Relaxed crystal structures

PbSbO2I (I4mm), relaxed in rev-vdW-DF2:
{"group": "I4mm", "cell": {"a": 3.963, "c": 13.703}, "sites": [["Pb", "2a", 0, 0, 0], ["Sb", "2a", 0, 0, 0.3242], ["O", "4b", 0, 0.5, 0.3938], ["I", "2a", 0, 0, 0.654]]}

PbBiO2I (I4mm), relaxed in rev-vdW-DF2:
{"group": "I4mm", "cell": {"a": 4.048, "c": 13.75}, "sites": [["Pb", "2a", 0, 0, 0], ["Bi", "2a", 0, 0, 0.3247], ["O", "4b", 0, 0.5, 0.4033], ["I", "2a", 0, 0, 0.6682]]}

PbSbO2Cl (I4mm), relaxed in rev-vdW-DF2:
{"group": "I4mm", "cell": {"a": 3.87, "c": 12.493}, "sites": [["Pb", "2a", 0, 0, 0], ["Sb", "2a", 0, 0, 0.3007], ["O", "4b", 0, 0.5, 0.3782], ["Cl", "2a", 0, 0, 0.6288]]}

PbInO2Cl (I4mm), relaxed in rev-vdW-DF2:
{"group": "I4mm", "cell": {"a": 3.966, "c": 11.785}, "sites": [["Pb", "2a", 0, 0, 0], ["In", "2a", 0, 0, 0.3185], ["O", "4b", 0, 0.5, 0.3851], ["Cl", "2a", 0, 0, 0.6545]]}

PbIO2Cl (I4mm), relaxed in rev-vdW-DF2:
{"group": "I4mm", "cell": {"a": 4.16, "c": 11.738}, "sites": [["Pb", "2a", 0, 0, 0], ["I", "2a", 0, 0, 0.3194], ["O", "4b", 0, 0.5, 0.3659], ["Cl", "2a", 0, 0, 0.6166]]}

PbBrCl3 (I4mm), relaxed in rev-vdW-DF2:
{"group": "I4mm", "cell": {"a": 5.417, "c": 9.863}, "sites": [["Pb", "2a", 0, 0, 0], ["Br", "2a", 0, 0, 0.2629], ["Cl", "4b", 0, 0.5, 1.0165], ["Cl", "2a", 0, 0, 0.7544]]}

PbBrCl3 (R3m), no spin, relaxed in rev-vdW-DF2:
{"group": "R3m", "cell": {"a": 10.094, "c": 6.594}, "sites": [["Pb", "3a", 0, 0, 0], ["Br", "3a", 0, 0, 0.3864], ["Cl", "9b", 0.128, 0.872, 0.8559]]}

PbSbO2Br (I4mm), relaxed in rev-vdW-DF2:
{"group": "I4mm", "cell": {"a": 3.906, "c": 12.954}, "sites": [["Pb", "2a", 0, 0, 0], ["Sb", "2a", 0, 0, 0.31], ["O", "4b", 0, 0.5, 0.3846], ["Br", "2a", 0, 0, 0.6404]]}

PbTeO3 (I4mm), relaxed in rev-vdW-DF2:
{"group": "I4mm", "cell": {"a": 4.154, "c": 11.083}, "sites": [["Pb", "2a", 0, 0, 0], ["Te", "2a", 0, 0, 0.3346], ["O", "4b", 0, 0.5, 0.3617], ["O", "2a", 0, 0, 0.5073]]}
